Relaxed structures from a DFT study of interstitial H in amorphous InGaZnO4 of low density (5.53 g/cm³)

They can include metastable forms and reference structures, such as a clean host or a free molecule. Learned potentials proposed many of the starting structures, and made any amorphous part.

A periodic cell (Ga24HIn24O96Zn24, charge +1), relaxed in HSE06:
169
Lattice="13.1285 0 0 0 13.1285 0 0 0 13.1285" pbc="T T T"
O 5.184 1.902 0.045
O 7.702 0.168 0.133
Ga 11.528 0.304 0.057
Zn 6.232 3.621 0.189
Zn 0.072 10.723 0.242
O 1.4 7.499 0.337
O 11.233 11.565 0.378
In 5.538 9.915 0.46
Zn 1.434 0.718 0.608
O 0.431 4.062 0.685
O 2.99 5.155 0.697
Ga 6.076 0.394 0.844
In 10.02 6.506 0.809
O 6.079 8.016 0.766
O 3.456 9.714 0.793
Zn 9.879 10.019 0.795
O 5.22 11.901 1.023
O 10.775 8.435 1.069
O 12.795 1.038 1.176
Zn 9.383 2.851 1.206
O 5.875 5.231 1.201
Zn 0.392 6.034 1.243
O 8.065 10.613 1.195
O 10.649 4.454 1.273
Ga 2.09 8.692 1.534
In 3.211 11.664 1.49
O 0.577 9.837 1.921
Zn 4.037 1.89 1.999
Zn 12.907 2.675 2.022
O 2.696 0.476 2.12
Ga 4.215 5.103 2.071
Zn 12.178 8.571 2.305
O 8.74 6.481 2.396
O 5.844 1.19 2.467
In 6.671 6.943 2.484
O 12.925 6.827 2.835
O 3.897 3.52 2.944
O 9.564 2.644 3.072
O 4.596 6.517 3.187
In 7.765 10.721 3.233
O 2.4 8.364 3.277
Zn 10.779 4.152 3.413
O 7.201 8.78 3.521
O 3.094 11.19 3.523
O 12.624 3.531 3.598
O 5.954 11.576 3.85
Zn 2.014 0.06 3.96
Ga 6.007 0.302 4.048
Zn 1.376 10.166 3.988
O 11.042 8.157 4.157
In 9.294 6.896 4.334
Ga 3.634 7.597 4.322
O 7.746 0.408 4.543
Ga 8.81 1.914 4.525
O 7.136 6.337 4.518
O 9.319 10.985 4.52
O 1.811 1.86 4.579
Ga 12.71 7.338 4.574
Ga 4.473 10.774 4.656
O 10.4 5.253 4.942
O 1.008 11.913 4.937
O 4.572 0.987 4.978
In 3.606 2.979 4.98
Ga 0.601 3.164 4.992
O 4.697 8.971 5.005
O 0.508 8.83 5.083
Zn 10.278 9.529 5.303
Ga 6.893 4.797 5.375
O 7.879 3.201 5.467
O 1.993 4.294 5.47
In 6.712 8.544 5.531
O 9.988 1.057 5.676
O 5.179 4.259 5.722
Zn 9.039 12.473 5.689
O 13.039 6.181 5.967
O 3.127 6.867 5.993
O 8.777 8.151 5.989
O 4.366 11.57 6.308
Ga 1.669 5.793 6.418
O 12.623 3.181 6.482
O 6.984 10.434 6.618
Ga 4.16 0.386 6.698
Ga 1.098 12.315 6.721
In 11.404 5.017 6.767
Zn 0.264 9.456 6.801
O 11.374 9.87 6.841
In 11.423 1.569 6.984
O 7.66 5.207 7.043
O 12.539 12.949 7.16
O 2.433 0.274 7.321
O 3.898 2.374 7.254
Ga 8.237 3.477 7.325
O 6.254 7.717 7.422
Ga 5.139 3.704 7.485
O 10.024 3.398 7.625
In 4.364 7.043 7.719
O 1.311 10.769 7.717
Ga 5.69 11.354 7.663
Zn 11.294 11.645 7.745
O 9.295 11.937 7.679
O 10.521 6.705 7.837
In 8.284 7.007 7.804
H 0.621 2.873 7.864
Ga 8.311 10.33 7.893
O 5.501 0.074 7.97
O 6.683 2.922 8.128
O 1.612 5.762 8.284
O 4.584 5.123 8.513
In 11.114 8.665 8.533
O 0.106 8.515 8.612
Zn 2.686 1.655 8.73
Zn 2.908 10.228 8.72
O 1.018 2.733 8.75
O 3.038 8.223 8.753
O 8.988 8.875 8.789
O 11.937 4.829 8.943
O 11.365 1.336 9.07
Ga 1.455 7.405 9.137
O 4.734 10.661 9.13
Zn 5.997 1.537 9.237
O 7.197 11.043 9.187
O 11.586 10.653 9.428
Zn 8.393 12.615 9.408
In 10.684 3.141 9.701
Ga 10.637 6.006 9.667
O 8.73 6.135 9.72
In 0.705 4.549 9.835
Zn 0.326 10.209 9.792
Zn 6.034 9.528 10.059
In 13.053 1.187 10.23
O 4.343 2.463 10.213
O 8.716 2.787 10.247
O 1.862 0.619 10.324
O 2.024 10.656 10.446
O 6.955 0.425 10.455
In 4.336 4.649 10.507
O 11.03 7.63 10.518
Zn 5.504 12.13 10.512
O 0.822 6.807 10.79
O 6.75 7.989 10.784
In 8.803 8.033 10.987
O 12.65 3.118 11.064
O 10.43 4.732 11.14
O 9.381 12.541 11.104
O 2.291 4.448 11.203
In 8.291 4.628 11.282
In 11.042 11.155 11.336
Ga 2.304 12.208 11.276
O 4.187 6.567 11.354
O 6.193 4.691 11.533
O 4.035 12.864 11.554
O 12.347 12.909 11.58
In 8.541 1.396 11.785
Ga 3.949 1.559 11.775
Ga 12.559 7.712 11.775
O 12.678 9.569 11.827
O 6.176 10.68 11.763
O 9.378 9.861 11.882
Zn 2.535 6.657 12.203
In 6.051 6.699 12.314
In 8.011 11.45 12.335
O 8.481 6.495 12.472
In 11.754 4.142 12.654
O 10.38 1.714 12.947
O 2.519 2.09 12.864
O 12.027 6.328 12.911
O 8.068 3.19 12.965
Ga 2.064 3.852 12.954
O 1.664 12.006 13.062

A periodic cell (Ga24HIn24O96Zn24, charge +1), relaxed in r2SCAN:
169
Lattice="13.1285 0 0 0 13.1285 0 0 0 13.1285" pbc="T T T"
Ga 11.55 0.367 0.083
O 2.814 2.311 0.101
Zn 6.136 3.613 0.055
Zn 0.695 10.388 0.059
O 11.68 7.367 0.189
O 7.835 0.269 0.283
Zn 1.525 0.665 0.298
O 1.485 7.641 0.323
O 10.677 11.9 0.365
In 9.984 6.226 0.519
In 5.819 10.006 0.542
O 0.344 4.021 0.681
O 6.139 8.016 0.733
Ga 6.114 0.489 0.805
O 3.737 9.668 0.937
O 5.272 11.997 0.949
O 12.948 1.044 1.099
O 2.755 5.265 1.072
O 5.777 5.257 1.052
Zn 9.297 9.06 1.2
Zn 9.193 2.822 1.315
O 10.532 4.418 1.366
O 7.839 10.434 1.41
H 11.054 10.601 1.541
Ga 2.378 8.65 1.606
In 3.355 11.628 1.623
Zn 1.167 6.154 1.794
Zn 12.308 8.415 1.816
Zn 3.903 1.948 1.852
O 0.829 9.769 1.897
O 10.918 9.733 1.978
O 2.659 0.416 2.061
Zn 0.086 2.593 2.105
O 9.002 7.304 2.058
Ga 4.284 5.167 2.156
O 5.735 1.258 2.423
In 6.744 7.003 2.419
O 12.833 6.799 2.76
O 3.987 3.538 2.923
O 9.645 2.482 3.085
O 2.425 7.549 3.055
Zn 10.845 4.049 3.401
O 4.864 6.433 3.387
In 7.654 10.766 3.45
O 12.735 3.667 3.511
O 2.991 10.843 3.524
O 7.068 8.747 3.641
Zn 1.803 0.225 3.784
O 7.634 5.699 3.812
O 5.744 11.544 3.848
Zn 1.1 10.322 3.855
Ga 5.929 0.289 3.962
O 1.771 2.059 4.233
In 9.38 6.825 4.232
O 7.728 0.211 4.36
Ga 3.664 7.46 4.381
O 11.058 8.009 4.41
Ga 8.799 1.745 4.489
Ga 12.777 7.357 4.501
O 9.215 10.886 4.719
O 0.858 12.056 4.729
Ga 4.314 10.723 4.759
O 4.533 0.962 4.934
In 3.692 2.982 4.892
O 10.372 5.121 4.907
Ga 0.56 3.215 4.99
O 0.653 8.832 4.982
Ga 7.023 4.658 5.132
O 4.559 8.914 5.142
Zn 10.241 9.439 5.336
O 7.807 2.97 5.445
O 5.277 4.335 5.606
In 6.641 8.649 5.657
O 9.899 0.974 5.757
Zn 9 12.414 5.797
O 2.001 4.016 5.911
O 13.099 6.126 5.883
O 8.67 8.004 5.925
O 3.116 6.734 6.035
O 12.47 3.182 6.353
O 4.229 11.585 6.377
Ga 1.656 5.712 6.521
Ga 1.015 12.35 6.545
Ga 4.098 0.408 6.674
In 11.374 5.024 6.741
Zn 0.226 9.43 6.701
O 6.921 10.51 6.671
O 7.77 5.168 6.795
O 11.377 9.897 6.829
O 2.257 0.51 6.941
In 11.398 1.557 7.019
O 3.994 2.457 7.072
O 12.468 12.902 7.054
Ga 8.239 3.418 7.254
Ga 5.222 3.825 7.39
O 6.254 7.606 7.416
O 1.294 10.814 7.542
Zn 2.171 2.363 7.624
O 10.017 3.348 7.633
In 8.299 6.926 7.765
In 4.32 7.121 7.79
Ga 5.59 11.405 7.767
Zn 11.247 11.662 7.785
O 9.265 11.931 7.763
O 10.539 6.698 7.859
O 5.374 0.125 7.994
Ga 8.202 10.39 8.002
O 6.687 2.999 8.156
O 1.484 5.708 8.383
O 4.518 5.143 8.461
In 11.054 8.694 8.514
Zn 2.861 10.19 8.55
O 0.058 8.584 8.554
O 2.869 8.19 8.756
O 8.904 8.893 8.798
O 4.699 10.296 8.929
O 0.985 2.56 8.984
O 11.882 4.81 9.042
O 11.412 1.204 9.104
Zn 5.837 1.601 9.24
Ga 1.29 7.382 9.155
O 7.067 11.221 9.224
O 11.514 10.672 9.475
Zn 8.47 12.681 9.452
Zn 0.293 10.369 9.613
In 10.794 3.072 9.689
O 8.755 6.107 9.721
Ga 10.651 6.013 9.775
In 0.68 4.389 9.893
O 4.368 2.556 10.245
Zn 5.99 9.666 10.178
O 1.987 10.856 10.229
In 0.086 1.136 10.272
O 8.889 2.895 10.339
O 7.115 0.678 10.384
In 4.288 4.641 10.475
O 10.976 7.716 10.495
O 6.662 8.035 10.753
O 0.662 6.898 10.853
Zn 6.017 12.314 10.938
In 8.711 8.113 10.991
O 12.535 3.019 11.078
O 9.406 12.518 11.127
O 1.916 0.788 11.304
O 2.218 4.555 11.343
In 8.295 4.666 11.286
O 4.094 6.554 11.337
Ga 2.559 12.147 11.305
O 4.251 12.872 11.346
O 6.186 4.72 11.447
O 10.529 5.024 11.549
In 11.107 11.147 11.479
O 12.42 12.878 11.649
Ga 3.827 1.57 11.697
In 8.575 1.432 11.807
Ga 12.436 7.876 11.75
O 12.761 9.715 11.786
O 6.613 10.749 11.88
Zn 2.385 6.757 12.053
In 5.971 6.707 12.283
O 9.486 9.624 12.252
O 8.304 6.516 12.44
In 11.648 3.687 12.824
In 8.525 11.504 12.827
O 5.322 1.852 12.935
O 10.46 1.864 12.976
O 8.041 3.232 13
Ga 2.026 3.956 13.087
O 1.973 11.812 13.074

A periodic cell (Ga24HIn24O96Zn24, charge +1), relaxed in HSE06:
169
Lattice="13.1285 0 0 0 13.1285 0 0 0 13.1285" pbc="T T T"
Ga 11.511 0.325 0.076
O 2.795 2.298 0.08
Zn 6.144 3.612 0.053
Zn 0.69 10.41 0.052
O 7.821 0.256 0.244
O 11.663 7.36 0.178
Zn 1.502 0.67 0.297
O 10.635 11.866 0.339
O 1.527 7.652 0.357
In 9.973 6.222 0.508
In 5.812 10.005 0.527
O 0.283 3.864 0.608
O 6.103 8.009 0.745
Ga 6.117 0.488 0.797
O 3.744 9.711 0.91
O 5.266 12.005 0.921
O 12.912 0.91 1.122
O 2.709 5.2 1.118
O 5.753 5.239 1.066
Zn 9.297 9.049 1.173
Zn 9.196 2.829 1.308
O 10.53 4.42 1.338
O 7.824 10.422 1.388
H 11.038 10.588 1.492
Ga 2.403 8.705 1.603
In 3.358 11.665 1.599
Zn 3.918 1.937 1.847
Zn 12.322 8.408 1.795
Zn 1.269 6.245 1.893
O 10.92 9.724 1.933
O 0.842 9.791 1.891
Zn 13.076 2.521 2.033
O 8.984 7.289 2.035
O 2.641 0.436 2.083
Ga 4.269 5.118 2.172
O 5.756 1.243 2.416
In 6.718 6.993 2.42
O 12.857 6.812 2.783
O 3.978 3.497 2.949
O 9.636 2.509 3.084
O 2.465 7.608 3.056
Zn 10.862 4.054 3.397
O 4.845 6.401 3.389
In 7.674 10.716 3.426
O 12.712 3.499 3.519
O 3.028 10.863 3.487
O 7.104 8.714 3.651
Zn 1.831 0.23 3.815
O 7.619 5.716 3.821
O 5.806 11.561 3.821
Zn 1.133 10.336 3.856
Ga 5.972 0.309 3.968
In 9.36 6.843 4.216
O 7.75 0.269 4.408
Ga 3.686 7.459 4.393
O 11.018 8.043 4.359
Ga 8.836 1.777 4.51
Ga 12.73 7.397 4.506
O 1.819 1.941 4.59
Ga 4.368 10.724 4.7
O 9.215 10.91 4.69
O 0.946 12.041 4.801
In 3.669 3.013 4.937
O 10.407 5.171 4.878
O 4.589 0.99 4.953
Ga 0.6 3.238 4.998
O 0.617 8.865 4.967
Ga 7.02 4.67 5.14
O 4.616 8.924 5.069
Zn 10.239 9.462 5.328
O 7.837 3.003 5.451
O 2.015 4.32 5.513
O 5.284 4.336 5.625
O 9.971 0.991 5.737
In 6.654 8.642 5.664
Zn 9.012 12.444 5.776
O 13.047 6.249 5.949
O 8.669 7.999 5.927
O 3.112 6.855 6.082
O 4.304 11.565 6.322
O 12.514 3.252 6.376
Ga 1.635 5.799 6.475
Ga 4.156 0.352 6.635
Ga 1.069 12.331 6.609
In 11.373 5.061 6.729
Zn 0.215 9.422 6.702
O 6.944 10.486 6.671
O 7.758 5.188 6.802
O 11.363 9.895 6.836
In 11.479 1.579 6.975
O 3.965 2.506 7.089
O 12.518 12.909 7.072
O 2.386 0.346 7.179
Ga 8.237 3.447 7.252
Ga 5.22 3.853 7.407
O 6.245 7.605 7.413
O 10.017 3.381 7.603
O 1.284 10.774 7.596
O 9.27 11.936 7.745
In 8.296 6.937 7.763
In 4.324 7.131 7.825
Ga 5.614 11.385 7.753
Zn 11.257 11.675 7.776
O 10.52 6.701 7.867
O 5.423 0.115 7.963
Zn 2.387 2.099 8.005
Ga 8.224 10.392 7.994
O 6.686 3.017 8.153
O 1.468 5.694 8.351
O 4.529 5.162 8.493
O 0.045 8.555 8.548
In 11.049 8.691 8.512
Zn 2.865 10.153 8.62
O 2.874 8.154 8.825
O 8.905 8.892 8.794
O 4.714 10.291 8.912
O 11.404 1.22 9.05
O 0.964 2.521 9.012
O 11.871 4.826 9.048
Zn 5.851 1.602 9.217
Ga 1.273 7.357 9.151
O 7.081 11.21 9.211
Zn 8.458 12.676 9.444
O 11.514 10.668 9.468
In 10.773 3.075 9.62
Zn 0.297 10.37 9.562
O 8.739 6.112 9.719
Ga 10.634 6.018 9.774
In 0.664 4.367 9.861
O 4.32 2.555 10.22
Zn 6.005 9.678 10.179
In 0.015 1.131 10.294
O 1.974 10.829 10.275
O 7.108 0.686 10.382
O 8.908 2.905 10.352
In 4.277 4.642 10.493
O 10.961 7.719 10.486
O 6.648 8.037 10.775
O 0.654 6.923 10.861
O 12.469 3.022 11.027
In 8.691 8.093 10.981
Zn 5.998 12.338 10.952
O 9.394 12.513 11.118
O 1.869 0.783 11.279
O 2.178 4.543 11.336
In 8.283 4.667 11.279
Ga 2.532 12.162 11.298
O 4.22 12.893 11.322
O 6.179 4.719 11.448
O 4.085 6.517 11.39
O 10.5 5.054 11.55
In 11.082 11.122 11.46
O 12.369 12.861 11.633
Ga 3.812 1.577 11.699
Ga 12.408 7.884 11.741
In 8.579 1.429 11.796
O 12.726 9.716 11.812
O 6.589 10.762 11.875
Zn 2.355 6.767 12.046
O 9.452 9.616 12.217
In 5.965 6.704 12.293
O 8.29 6.508 12.435
In 11.589 3.685 12.765
In 8.51 11.493 12.806
O 5.301 1.852 12.943
O 10.452 1.844 12.978
O 8.041 3.221 12.983
Ga 1.979 3.938 13.085
O 1.972 11.834 13.073

A periodic cell (Ga24HIn24O96Zn24, charge +1), relaxed in r2SCAN:
169
Lattice="13.1285 0 0 0 13.1285 0 0 0 13.1285" pbc="T T T"
O 2.864 2.347 0.027
Zn 6.145 3.577 0.053
O 11.825 6.989 0.117
O 7.699 0.102 0.197
Zn 1.532 0.815 0.201
O 1.337 7.645 0.28
In 9.995 6.104 0.436
Zn 0.146 10.774 0.353
O 11.49 11.765 0.416
O 0.417 4.271 0.528
In 5.537 9.961 0.544
Ga 5.962 0.432 0.648
O 12.927 1.509 0.666
O 2.994 5.389 0.682
O 6.102 8.007 0.661
O 5.058 11.983 0.893
O 5.87 5.236 1.044
Zn 9.077 8.993 1.017
O 3.491 9.661 1.009
Zn 0.289 6.165 1.169
O 7.66 10.402 1.244
Zn 9.269 2.791 1.276
O 10.668 4.323 1.273
H 10.862 10.664 1.454
In 3.128 11.666 1.566
Ga 2.072 8.639 1.656
Zn 3.819 1.962 1.879
O 9.027 7.246 1.919
O 10.583 9.824 1.897
O 2.497 0.509 2.046
Zn 0.127 2.781 1.977
Ga 4.251 5.201 2.026
O 0.635 9.877 2.04
O 5.671 1.257 2.272
In 6.735 6.967 2.347
Zn 12.012 8.672 2.315
O 12.772 6.954 2.749
O 3.857 3.606 2.849
O 9.726 2.514 3.063
O 2.325 7.8 3.219
O 4.815 6.486 3.255
In 7.774 10.743 3.291
Zn 10.922 4.055 3.409
O 12.826 3.647 3.488
O 7.288 8.69 3.57
O 2.973 11.162 3.595
O 5.876 11.567 3.718
Ga 6 0.326 3.831
O 7.684 5.749 3.772
Zn 1.901 0.187 3.875
Zn 1.147 10.416 4.006
In 9.416 6.941 4.122
O 7.786 0.286 4.296
Ga 3.701 7.545 4.318
O 11.108 8.187 4.26
Ga 8.898 1.764 4.475
O 1.876 1.956 4.537
Ga 12.841 7.404 4.517
Ga 4.428 10.799 4.635
O 9.236 10.917 4.675
O 10.476 5.267 4.813
O 4.635 1.013 4.855
In 3.705 3.056 4.883
O 0.853 12.149 4.915
Ga 0.671 3.248 4.998
O 0.595 8.924 5.046
O 4.716 8.995 4.95
Ga 7.102 4.681 5.075
O 7.924 3.018 5.412
Zn 10.29 9.504 5.383
O 2.076 4.333 5.523
O 5.355 4.349 5.532
In 6.747 8.699 5.579
O 10.01 0.958 5.722
Zn 9.028 12.429 5.778
O 13.115 6.253 5.938
O 8.773 8.045 5.892
O 3.197 6.901 6.027
O 12.484 3.239 6.269
O 4.424 11.612 6.273
Ga 1.728 5.839 6.448
Ga 4.274 0.432 6.591
In 11.42 5.065 6.697
O 7.051 10.515 6.662
Ga 1.202 12.408 6.713
O 7.78 5.21 6.757
Zn 0.306 9.47 6.802
O 11.427 9.931 6.873
In 11.499 1.582 6.997
O 4.078 2.495 7.032
Ga 8.302 3.474 7.222
O 2.571 0.353 7.316
Ga 5.314 3.848 7.319
O 6.326 7.704 7.37
O 12.7 12.992 7.395
O 1.476 10.783 7.511
O 10.064 3.441 7.601
In 8.368 6.948 7.71
Ga 5.709 11.414 7.671
O 10.595 6.715 7.835
In 4.409 7.134 7.757
O 9.364 11.939 7.761
O 5.618 0.147 7.871
Zn 11.375 11.689 7.86
Ga 8.334 10.371 7.997
O 6.765 3.041 8.132
O 1.608 5.743 8.322
Zn 2.773 2.029 8.384
O 4.632 5.163 8.405
In 11.159 8.666 8.539
O 0.165 8.578 8.637
Zn 2.926 10.241 8.633
O 1.023 2.489 8.793
O 3.029 8.234 8.802
O 8.995 8.848 8.775
O 11.247 1.245 9.043
O 11.946 4.806 8.972
O 4.757 10.604 9.049
Zn 6.011 1.596 9.174
Ga 1.451 7.384 9.195
O 7.215 11.104 9.267
Zn 8.535 12.658 9.449
O 11.535 10.606 9.514
In 10.73 3.111 9.687
In 0.734 4.319 9.726
O 8.807 6.048 9.65
Ga 10.719 5.985 9.739
Zn 0.282 10.214 9.916
In 0.039 1.085 10.016
O 4.253 2.447 9.975
Zn 5.983 9.521 10.068
O 8.793 2.775 10.282
O 2.002 10.787 10.304
O 7.077 0.513 10.366
In 4.291 4.63 10.384
O 11.045 7.651 10.532
O 6.704 7.92 10.638
Zn 5.731 12.149 10.553
O 12.571 2.965 10.948
O 0.815 6.879 10.868
In 8.755 8.004 10.885
O 2.293 4.369 11.135
O 1.873 0.829 11.174
In 8.268 4.583 11.193
O 9.386 12.401 11.221
O 4.123 6.565 11.255
Ga 2.422 12.161 11.338
O 6.156 4.642 11.397
O 10.503 4.821 11.401
O 4.148 12.84 11.354
O 12.354 12.869 11.367
In 11.046 11.058 11.498
Ga 3.807 1.557 11.576
In 8.476 1.367 11.82
Ga 12.605 7.82 11.817
O 6.226 10.629 11.78
O 12.721 9.674 11.877
In 5.988 6.657 12.229
Zn 2.543 6.818 12.207
O 9.363 9.609 12.17
O 8.325 6.436 12.36
In 8.072 11.333 12.487
O 5.375 1.842 12.695
In 11.719 3.527 12.72
O 10.394 1.732 12.882
Ga 2.134 4.029 12.949
Ga 11.671 0.383 12.981
O 8.058 3.193 12.997
O 1.724 11.933 13.089

A periodic cell (Ga24HIn24O96Zn24, charge +1), relaxed in HSE06:
169
Lattice="13.1285 0 0 0 13.1285 0 0 0 13.1285" pbc="T T T"
O 2.846 2.356 0.019
Zn 6.168 3.577 0.05
O 11.82 6.942 0.075
O 7.711 0.099 0.182
Zn 1.551 0.8 0.231
O 1.354 7.633 0.285
Zn 0.15 10.782 0.34
O 11.487 11.764 0.403
O 0.395 4.266 0.514
In 9.985 6.127 0.478
In 5.55 9.948 0.528
Ga 5.985 0.416 0.668
O 12.945 1.457 0.719
O 2.978 5.365 0.7
O 6.117 8.001 0.669
O 5.09 11.962 0.904
O 5.869 5.236 1.048
Zn 9.092 9.008 1.03
O 3.506 9.658 0.957
Zn 0.282 6.181 1.164
Zn 9.284 2.78 1.269
O 10.65 4.333 1.253
O 7.667 10.403 1.254
H 10.875 10.67 1.445
Ga 2.092 8.647 1.632
In 3.161 11.651 1.557
Zn 3.862 1.962 1.859
O 9.018 7.258 1.939
O 10.602 9.835 1.892
O 2.555 0.488 2.037
Zn 0.106 2.809 1.955
Ga 4.252 5.186 2.022
O 0.648 9.877 2.014
O 5.704 1.234 2.29
Zn 12.047 8.717 2.349
In 6.715 6.973 2.365
O 12.775 6.971 2.751
O 3.89 3.592 2.856
O 9.704 2.528 3.071
O 4.793 6.487 3.243
O 2.345 7.884 3.229
In 7.758 10.714 3.298
Zn 10.908 4.045 3.435
O 12.806 3.644 3.488
O 7.259 8.685 3.591
O 3.016 11.097 3.557
O 5.898 11.57 3.746
Zn 1.892 0.216 3.842
O 7.663 5.765 3.788
Ga 6.009 0.326 3.856
Zn 1.197 10.376 3.99
In 9.398 6.934 4.141
O 7.781 0.312 4.341
Ga 3.703 7.552 4.318
O 11.081 8.175 4.257
Ga 8.894 1.78 4.49
O 1.87 1.979 4.511
Ga 12.807 7.394 4.523
Ga 4.443 10.786 4.636
O 9.216 10.919 4.669
O 10.468 5.276 4.825
O 4.642 1.019 4.868
In 3.702 3.054 4.882
O 0.907 12.13 4.866
Ga 0.665 3.261 4.985
O 0.545 8.923 5.037
O 4.724 8.985 4.971
Ga 7.09 4.689 5.087
O 7.93 3.042 5.417
Zn 10.278 9.506 5.374
O 2.074 4.332 5.519
O 5.349 4.342 5.542
In 6.739 8.69 5.601
O 10.013 0.976 5.726
Zn 9.025 12.443 5.768
O 13.106 6.237 5.927
O 8.754 8.035 5.898
O 3.19 6.894 6.021
O 12.484 3.24 6.262
O 4.429 11.61 6.266
Ga 1.718 5.836 6.438
Ga 4.264 0.419 6.587
In 11.415 5.06 6.701
O 7.034 10.493 6.684
Ga 1.19 12.394 6.671
O 7.769 5.219 6.764
Zn 0.282 9.483 6.795
O 11.399 9.91 6.881
In 11.525 1.571 6.972
O 4.074 2.498 7.033
Ga 8.298 3.49 7.224
O 2.546 0.361 7.267
Ga 5.304 3.849 7.327
O 12.651 12.95 7.265
O 6.31 7.68 7.373
O 1.483 10.78 7.477
O 10.056 3.456 7.606
In 8.36 6.949 7.716
In 4.396 7.119 7.746
Ga 5.693 11.405 7.679
O 10.588 6.712 7.836
O 9.344 11.937 7.76
O 5.583 0.136 7.89
Zn 11.357 11.675 7.853
Ga 8.324 10.371 8.004
O 6.761 3.043 8.124
Zn 2.756 2.021 8.35
O 1.587 5.751 8.309
O 4.62 5.161 8.417
In 11.146 8.664 8.543
O 0.15 8.584 8.634
Zn 2.912 10.23 8.634
O 1.042 2.498 8.836
O 3.022 8.216 8.788
O 8.986 8.846 8.776
O 11.335 1.279 9.018
O 11.953 4.81 8.964
O 4.752 10.581 9.046
Zn 6.005 1.601 9.173
Ga 1.437 7.389 9.178
O 7.204 11.106 9.269
O 11.522 10.608 9.519
Zn 8.513 12.647 9.457
O 8.797 6.054 9.648
In 10.743 3.112 9.664
In 0.739 4.332 9.718
Ga 10.707 5.98 9.72
Zn 0.269 10.199 9.931
O 4.267 2.466 10.016
In 0.057 1.131 10.085
Zn 5.991 9.527 10.084
O 8.824 2.762 10.29
O 1.982 10.819 10.283
O 7.076 0.526 10.373
In 4.306 4.635 10.398
O 11.035 7.643 10.518
Zn 5.737 12.16 10.569
O 6.721 7.936 10.681
O 0.816 6.91 10.858
In 8.764 7.997 10.894
O 12.578 2.998 10.962
O 2.287 4.412 11.135
O 1.88 0.821 11.19
In 8.284 4.573 11.186
O 9.38 12.395 11.223
O 10.497 4.799 11.344
O 4.15 6.548 11.284
Ga 2.429 12.16 11.343
O 6.18 4.649 11.399
O 4.149 12.846 11.362
O 12.341 12.892 11.376
In 11.046 11.076 11.494
Ga 3.81 1.558 11.595
In 8.495 1.361 11.817
Ga 12.583 7.815 11.797
O 6.245 10.642 11.79
O 12.703 9.668 11.872
In 6.009 6.652 12.24
Zn 2.54 6.803 12.192
O 9.364 9.61 12.168
O 8.36 6.422 12.359
In 8.085 11.328 12.5
In 11.689 3.573 12.696
O 5.344 1.836 12.763
O 10.414 1.744 12.89
Ga 2.116 4.03 12.94
Ga 11.682 0.39 13.003
O 8.068 3.175 12.983
O 1.747 11.921 13.092
